Relaxed crystal structures

ScPO4 (I41/amd), relaxed in PBE:
{"group": "I4_1/amd", "origin": 2, "cell": {"a": 6.673, "c": 5.822}, "sites": [["Sc", "4a", 0, 0.75, 0.125], ["P", "4b", 0, 0.25, 0.375], ["O", "16h", 0, 0.0707, 0.205]]}

V2O(PO4) (I41/amd), relaxed in PBE:
{"group": "I4_1/amd", "origin": 2, "cell": {"a": 5.403, "c": 12.45}, "sites": [["V", "8c", 0, 0, 0], ["P", "4b", 0, 0.25, 0.375], ["O", "4a", 0, 0.75, 0.125], ["O", "16h", 0, 0.4898, 0.3072]]}

Ti3PO2 (Cmcm), relaxed in PBE:
{"group": "Cmcm", "cell": {"a": 3.262, "b": 11.102, "c": 7.856}, "sites": [["Ti", "4c", 0, 0.4306, 0.25], ["Ti", "8f", 0, 0.1471, 0.0556], ["P", "4c", 0, 0.7597, 0.25], ["O", "4b", 0, 0.5, 0], ["O", "4c", 0, 0.0343, 0.25]]}

V2O(PO4) (Fddd), relaxed in PBE:
{"group": "Fddd", "origin": 2, "cell": {"a": 7.604, "b": 7.68, "c": 12.449}, "sites": [["V", "16c", 0, 0, 0], ["P", "8b", 0.125, 0.125, 0.625], ["O", "8a", 0.125, 0.125, 0.125], ["O", "32h", 0.0045, 0.0058, 0.6928]]}

Fe2O(PO4) (I41/amd), relaxed in PBE:
{"group": "I4_1/amd", "origin": 2, "cell": {"a": 5.393, "c": 12.628}, "sites": [["Fe", "8c", 0, 0, 0], ["P", "4b", 0, 0.25, 0.375], ["O", "4a", 0, 0.75, 0.125], ["O", "16h", 0, 0.4894, 0.3075]]}

Co2O(PO4) (I41/amd), relaxed in PBE:
{"group": "I4_1/amd", "origin": 2, "cell": {"a": 5.352, "c": 12.235}, "sites": [["Co", "8c", 0, 0, 0], ["P", "4b", 0, 0.25, 0.375], ["O", "4a", 0, 0.75, 0.125], ["O", "16h", 0, 0.4939, 0.3071]]}

Cr2O(PO4) (I41/amd), relaxed in PBE:
{"group": "I4_1/amd", "origin": 2, "cell": {"a": 5.437, "c": 12.255}, "sites": [["Cr", "8c", 0, 0, 0], ["P", "4b", 0, 0.25, 0.375], ["O", "4a", 0, 0.75, 0.125], ["O", "16h", 0, 0.4893, 0.3061]]}

Ni2O(PO4) (I41/amd), relaxed in PBE:
{"group": "I4_1/amd", "origin": 2, "cell": {"a": 5.341, "c": 11.895}, "sites": [["Ni", "8c", 0, 0, 0], ["P", "4b", 0, 0.25, 0.375], ["O", "4a", 0, 0.75, 0.125], ["O", "16h", 0, 0.4951, 0.3055]]}

Ni3O2(PO4) (P-3m1), relaxed in PBE:
{"group": "P-3m1", "cell": {"a": 5.789, "c": 6.725}, "sites": [["Ni", "6i", 0.1732, 0.8268, 0.1715], ["P", "2d", "1/3", "2/3", 0.6049], ["O", "1a", 0, 0, 0], ["O", "3e", 0.5, 0, 0], ["O", "2d", "1/3", "2/3", 0.3651], ["O", "6i", 0.1843, 0.8157, 0.669]]}
